Relaxed surfaces of CsCu2P (I41/amd)

Miller indices refer to the conventional cell with roughly a = 5.8 Å, c = 13.3 Å. A slab's termination, or an adsorbate's site, needn't be the most stable one. Unless it was free, the lattice is the bulk crystal's, which may come from another functional.

A (101) slab (6 Cs, 12 Cu and 6 P atoms), relaxed in r2SCAN+rVV10 with the first 10 atoms held:
24
Lattice="5.6204 0 0 -2.8102 7.2522 0 0 0 31.2763" pbc="T T F"
Cs 1.405 3.533 12.724
Cu 4.215 1.448 13.371
Cs -1.405 6.615 14.019
P 4.215 2.444 15.314
Cu 4.215 0.359 15.962
Cu 0 3.985 15.962
Cu 2.81 3.985 15.962
P 1.405 5.526 16.61
Cs 1.405 1.356 17.905
Cu 1.405 6.522 18.553
Cu -1.405 3.809 8.415
Cs 1.405 1.396 8.671
P -1.405 4.743 10.34
Cu 4.215 2.593 10.64
Cu 0.13 6.212 10.667
Cu 2.68 6.212 10.667
P 4.215 0.566 11.387
Cs -1.405 4.22 19.094
P 4.215 0.311 20.48
Cu 1.405 5.408 20.851
Cu -0.008 1.816 21.249
Cu 2.818 1.816 21.249
P 1.405 3.412 21.678
Cs -1.405 5.756 22.844

A (116) slab (12 Cs, 24 Cu and 12 P atoms), relaxed in r2SCAN+rVV10 with the first 18 atoms held:
48
Lattice="7.9485 0 0 0 13.6693 0 0 0 28.0427" pbc="T T F"
Cu 5.961 1.635 12.078
Cu 1.987 8.47 12.078
Cs 2.981 3.319 13.049
P 6.955 3.319 13.049
Cu 3.974 6.736 13.049
P 0.994 10.154 13.049
Cs 4.968 10.154 13.049
Cu 3.974 13.571 13.049
Cu 5.961 5.003 14.021
Cu 1.987 11.838 14.021
Cu 0 3.27 14.993
Cs 0.994 6.687 14.993
P 4.968 6.687 14.993
Cu 0 10.104 14.993
P 2.981 13.522 14.993
Cs 6.955 13.522 14.993
Cu 1.987 1.537 15.965
Cu 5.961 8.371 15.965
Cs 1.732 8.992 8.408
Cs 5.199 4.597 8.852
P 0.749 3.833 9.027
P 6.311 9.653 9.497
Cu 2.252 2.608 9.933
Cu 4.24 1.418 10.096
Cu 1.989 5.278 10.087
Cu 5.658 11.635 10.119
Cu 4.649 8.37 10.201
Cs 0.935 13.262 10.763
P 3.161 6.916 11.003
Cu 0.058 3.381 11.083
Cu 7.673 10.077 11.216
P 5.113 13.454 11.202
Cs 7.203 6.748 11.558
Cs 3.229 10.093 16.485
P 1.139 3.387 16.841
Cu 3.699 6.764 16.827
P 7.135 9.924 17.04
Cu 4.032 13.459 16.96
Cs 4.909 3.579 17.28
Cu 0.675 8.47 17.841
Cu 0.265 1.753 17.946
Cu 1.684 5.206 17.924
Cu 5.964 11.563 17.955
Cu 6.226 0.564 18.11
P 2.337 7.188 18.545
P 4.724 13.008 19.016
Cs 1.225 12.244 19.19
Cs 5.706 7.849 19.635

A (112) slab (12 Cs, 24 Cu and 12 P atoms), relaxed in r2SCAN+rVV10:
48
Lattice="7.9485 0 0 0 15.5552 0 0 0 26.6287" pbc="T T F"
Cu 4.935 11.357 8.179
Cu 6.082 9.228 8.454
Cs 1.012 12.513 9.56
Cs 3.04 0.897 9.81
P 4.942 12.83 9.83
Cu 6.064 14.722 9.773
P 6.741 1.238 9.91
Cs 0.932 4.65 9.85
Cs 3.064 8.467 10.036
Cu 5.762 3.191 10.057
P 5.118 5.29 10.127
Cu 6.306 7.145 10.097
P 7.405 9.087 10.183
Cu 5.979 10.841 10.276
Cu 7.931 0.216 11.405
Cu 4.039 11.804 11.554
Cu 4.015 4.217 11.674
Cu 0.108 7.768 11.832
P 1.12 14.787 12.995
Cu 2.105 12.847 13.128
Cs 5.08 14.742 13.168
Cu 2.098 1.164 13.28
P 3.038 3.133 13.314
Cs 6.996 3.133 13.314
Cu 2.098 5.101 13.348
P 3.107 10.91 13.314
Cs 7.172 10.91 13.314
Cs 5.08 7.078 13.461
Cu 2.105 8.973 13.501
P 1.12 7.033 13.633
Cu 0.108 14.052 14.797
Cu 4.015 2.048 14.955
Cu 4.039 10.016 15.074
Cu 7.931 6.049 15.224
Cu 5.979 10.98 16.353
P 7.405 12.734 16.446
P 5.118 0.975 16.502
Cu 6.306 14.676 16.531
Cu 5.762 3.074 16.572
Cs 3.064 13.354 16.593
P 6.741 5.027 16.718
Cs 0.932 1.615 16.779
Cs 3.04 5.368 16.819
P 4.942 8.99 16.798
Cu 6.064 7.098 16.856
Cs 1.012 9.307 17.069
Cu 6.082 12.592 18.175
Cu 4.935 10.464 18.45

A (114) slab (10 Cs, 20 Cu and 10 P atoms), relaxed in r2SCAN+rVV10 with the first 14 atoms held:
40
Lattice="7.9485 0 0 3.9743 10.3863 0 0 0 29.1709" pbc="T T F"
Cs 0.994 1.577 12.667
P 4.968 1.577 12.667
Cu 5.961 3.414 13.306
Cu 3.974 8.607 13.306
Cs 2.981 5.25 13.946
P 6.955 5.25 13.946
Cu 3.974 1.893 14.585
Cu 5.961 7.086 14.585
P 4.968 8.922 15.225
Cs 8.942 8.922 15.225
Cu 1.987 0.372 15.865
Cu 7.949 5.565 15.865
P 2.981 2.208 16.504
Cs 6.955 2.208 16.504
Cs 9.833 10.035 8.245
Cu 9.471 5.087 8.638
P 2.508 0.645 9.082
Cu 2.008 2.734 9.531
Cs 5.305 4.246 9.939
Cu 4.838 9.918 10.058
Cu 10.447 6.671 10.515
P 9.636 4.622 10.677
Cu 3.755 1.21 10.838
P 3.404 8.58 11.145
Cs 7.27 8.183 11.488
Cu 10.102 10.219 11.963
Cu 8.022 4.912 12.092
Cu 1.83 3.996 17.143
Cu 4.2 9.162 17.267
Cs 4.827 5.495 17.608
P 8.981 5.976 17.739
Cu 4.237 1.466 18.17
Cu 10.271 7.595 18.452
Cu 7.856 4.471 18.902
Cu 10.181 10.153 19.077
P 3.891 8.782 19.384
Cu 6.137 3.023 19.674
P 5.019 1.207 20.181
Cs 1.391 1.667 20.211
Cs 7.348 8.184 20.167

A (101) slab (18 Cs, 36 Cu and 18 P atoms), relaxed in r2SCAN+rVV10 with the first 33 atoms held:
72
Lattice="7.7776 0 0 -1.6852 15.7222 0 0 0 31.9239" pbc="T T F"
Cs 4.818 2.654 12.724
Cs 6.849 7.895 12.724
Cs 1.102 13.135 12.724
Cu 1.858 0.787 13.371
Cu 3.889 6.028 13.371
Cu 5.92 11.268 13.371
Cs 0.929 4.161 14.019
Cs 2.96 9.401 14.019
Cs 4.991 14.642 14.019
P 2.787 0.427 15.314
P 4.818 5.668 15.314
P -0.929 10.908 15.314
Cu 0.843 1.18 15.962
Cu 4.731 1.18 15.962
Cu 5.747 3.801 15.962
Cu 2.873 6.421 15.962
Cu 6.762 6.421 15.962
Cu 0 9.042 15.962
Cu 1.015 11.662 15.962
Cu 4.904 11.662 15.962
Cu 2.031 14.282 15.962
P 6.676 1.934 16.61
P 0.929 7.175 16.61
P 2.96 12.415 16.61
Cs 2.787 3.441 17.905
Cs 4.818 8.682 17.905
Cs -0.929 13.922 17.905
Cu 7.605 1.574 18.553
Cu 1.858 6.815 18.553
Cu 3.889 12.055 18.553
Cs 6.676 4.948 19.2
Cs 0.929 10.188 19.2
Cs 2.96 15.429 19.2
Cs -1.385 13.887 8.736
Cs 5.709 8.235 8.837
Cs 3.417 3.325 8.965
Cu 2.171 14.325 9.217
Cu 1.748 12.035 9.404
P 1.137 9.971 9.834
P 6.768 4.927 10.023
Cu 2.191 8.206 10.608
Cu 3.705 13.001 10.607
Cu 6.956 0.689 10.734
Cu 0.065 3.137 10.66
Cu 0.958 5.644 10.669
Cu 3.185 10.515 10.654
Cu -0.658 10.865 10.71
P 3.406 15.288 10.726
Cu 3.002 0.317 10.789
Cu 4.932 5.614 10.981
P 1.168 1.35 11.365
P 2.907 6.327 11.441
P 5.092 11.406 11.356
P 4.868 11.487 20.503
P 0.782 1.383 20.561
P 2.034 6.601 20.702
Cu 2.893 12.408 20.897
Cu 6.545 2.208 21.038
Cu 3.253 4.772 21.05
Cu 2.721 2.309 21.228
Cu -1.009 12.408 21.153
Cu 0.05 15.215 21.192
Cu 5.311 9.459 21.349
Cu 0.032 7.171 21.437
Cu 3.997 7.319 21.363
P 0.975 13.255 21.527
P 4.71 3.198 21.811
Cu 5.283 5.407 22.223
P 5.933 7.597 22.453
Cs 4.472 14.857 22.81
Cs 1.81 9.768 23.028
Cs 0.666 4.224 23.302
